Relaxed surfaces of LuCNi2B2 (I4/mmm)

Miller indices refer to the conventional cell with roughly a = 3.5 Å, c = 10.5 Å. A slab's termination, or an adsorbate's site, needn't be the most stable one. Unless it was free, the lattice is the bulk crystal's, which may come from another functional.

A (112) slab (10 B, 5 C, 5 Lu and 10 Ni atoms), relaxed in r2SCAN:
30
Lattice="4.864 0 0 0 5.8088 0 0 0 25.3204" pbc="T T F"
B 0 3.427 7.793
C 0 4.837 8.137
Ni 1.215 1.964 8.301
Ni 3.649 1.964 8.301
Lu 2.432 4.762 8.276
B 0 0.38 8.775
B 2.432 2.451 9.783
Ni 1.215 0.844 10.438
Ni 3.649 0.844 10.438
Lu 0 3.779 10.471
C 2.432 3.781 10.468
B 2.432 5.138 11.078
B 0 1.403 12.016
C 0 2.754 12.66
Lu 2.432 2.754 12.66
Ni 1.214 5.659 12.66
Ni 3.65 5.659 12.66
B 0 4.106 13.305
B 2.432 0.371 14.243
Lu 0 1.73 14.85
C 2.432 1.727 14.852
Ni 1.215 4.664 14.882
Ni 3.649 4.664 14.882
B 2.432 3.058 15.537
B 0 5.128 16.545
Lu 2.432 0.746 17.045
Ni 1.215 3.544 17.02
Ni 3.649 3.544 17.02
C 0 0.672 17.184
B 0 2.082 17.528

A (110) slab (20 B, 10 C, 10 Lu and 20 Ni atoms), relaxed in r2SCAN:
60
Lattice="4.864 0 0 0 10.5504 0 0 0 27.3999" pbc="T T F"
Ni 1.216 2.638 7.749
Ni 3.648 2.638 7.749
C 0 5.308 8.7
C 2.432 10.518 8.7
B 2.432 1.459 8.819
B 0 3.816 8.819
Lu 0 0.066 8.871
Lu 2.432 5.209 8.871
B 0 6.713 9.031
B 2.432 9.112 9.031
Ni 1.216 7.913 9.984
Ni 3.648 7.913 9.984
Ni 1.216 2.638 10.098
Ni 3.648 2.638 10.098
C 0 0.006 11.249
C 2.432 5.269 11.249
B 2.432 6.759 11.199
B 0 9.067 11.199
Lu 2.432 0.071 11.269
B 0 1.499 11.306
B 2.432 3.776 11.306
Lu 0 5.205 11.269
Ni 1.216 7.913 12.443
Ni 3.648 7.913 12.443
Ni 1.216 2.638 12.534
Ni 3.648 2.638 12.534
B 0 6.761 13.647
B 2.432 9.064 13.647
Lu 0 0 13.7
C 2.432 0 13.7
C 0 5.275 13.7
Lu 2.432 5.275 13.7
B 2.432 1.486 13.753
B 0 3.789 13.753
Ni 1.216 7.913 14.866
Ni 3.648 7.913 14.866
Ni 1.216 2.638 14.957
Ni 3.648 2.638 14.957
Lu 0 5.346 16.131
B 2.432 6.775 16.094
B 0 9.051 16.094
Lu 2.432 10.48 16.131
B 0 1.483 16.201
B 2.432 3.792 16.201
C 2.432 5.282 16.151
C 0 10.544 16.151
Ni 1.216 7.913 17.302
Ni 3.648 7.913 17.302
Ni 1.216 2.638 17.416
Ni 3.648 2.638 17.416
B 2.432 1.438 18.369
B 0 3.837 18.369
Lu 2.432 5.341 18.529
Lu 0 10.484 18.529
B 0 6.734 18.581
B 2.432 9.091 18.581
C 2.432 0.032 18.7
C 0 5.243 18.7
Ni 1.216 7.913 19.651
Ni 3.648 7.913 19.651

A (213) slab (32 B, 16 C, 16 Lu and 32 Ni atoms), relaxed in r2SCAN:
96
Lattice="7.6906 0 0 -1.5381 11.5153 0 0 0 26.5139" pbc="T T F"
Lu -1.343 11.423 7.843
B 2.261 1.592 7.938
B 1.639 7.367 7.906
Ni 0.837 2.873 8.133
C 1.646 5.974 8.228
Ni 0.07 8.603 8.185
C 2.392 0.176 8.283
Ni 3.128 3.22 8.741
Ni 2.382 8.984 8.703
B 1.615 4.632 8.857
B 0.85 10.31 8.881
Lu 4.554 0.59 9.134
B 6.923 2.295 9.099
Lu 3.863 6.359 9.075
B 6.11 8.07 9.235
Ni 5.419 3.568 9.44
Ni 4.648 9.388 9.393
C 6.894 0.929 9.699
C 6.122 6.676 9.685
Ni 0.022 4.014 10.077
Ni -0.761 9.75 10.103
B 6.139 5.311 10.276
B 5.37 11.078 10.311
Lu 0.734 6.92 10.369
Lu 1.534 1.275 10.488
B 3.898 2.866 10.518
B 3.12 8.62 10.495
Ni 2.333 4.274 10.78
Ni 1.566 10.01 10.798
C 3.076 7.278 11.148
C 3.837 1.524 11.19
Ni 4.623 4.578 11.494
Ni 3.86 10.323 11.501
B 3.086 5.917 11.743
B 3.849 0.145 11.751
Lu 6.151 1.88 11.846
B 0.771 3.558 11.93
Lu 5.389 7.589 11.86
B 0.011 9.289 11.942
Ni 6.91 4.9 12.191
Ni 6.15 10.657 12.2
C 0.758 2.186 12.537
C -0.008 7.922 12.533
Ni 1.534 5.204 12.894
Ni 0.761 10.958 12.902
B 0.76 0.817 13.143
B -0.004 6.563 13.146
Lu 2.3 8.195 13.23
Lu 3.083 2.493 13.283
B 5.387 4.126 13.368
B 4.623 9.872 13.37
Ni 3.85 5.485 13.619
Ni 3.084 11.245 13.611
C 5.391 2.766 13.981
C 4.625 8.502 13.977
Ni 6.924 0.032 14.314
Ni 6.164 5.789 14.323
B 5.373 1.399 14.572
B 4.613 7.13 14.584
Lu -0.005 3.1 14.654
Lu -0.767 8.809 14.668
B 2.297 4.771 14.771
B 1.534 10.544 14.763
Ni 1.523 0.365 15.013
Ni 0.761 6.11 15.02
C 1.546 9.164 15.324
C 2.307 3.411 15.366
Ni 3.817 0.679 15.716
Ni 3.05 6.415 15.734
B 2.264 2.068 16.019
B 1.485 7.822 15.996
Lu 3.85 9.414 16.026
Lu 4.649 3.769 16.145
B 6.935 5.378 16.238
B 6.166 11.126 16.203
Ni 6.145 0.938 16.411
Ni 5.361 6.675 16.437
C 6.952 4.013 16.829
C 6.18 9.759 16.814
Ni 0.735 1.301 17.121
Ni -0.036 7.121 17.074
B 6.964 2.619 17.279
Lu 1.521 4.329 17.439
B 6.151 8.394 17.415
Lu 0.829 10.098 17.38
B 4.534 0.379 17.633
B 3.768 6.056 17.657
Ni 3.001 1.704 17.81
Ni 2.255 7.468 17.773
C 2.991 10.513 18.231
Ni 5.314 2.086 18.328
C 3.737 4.715 18.286
Ni 4.547 7.815 18.381
B 3.745 3.321 18.608
B 3.122 9.097 18.576
Lu 5.189 10.781 18.67
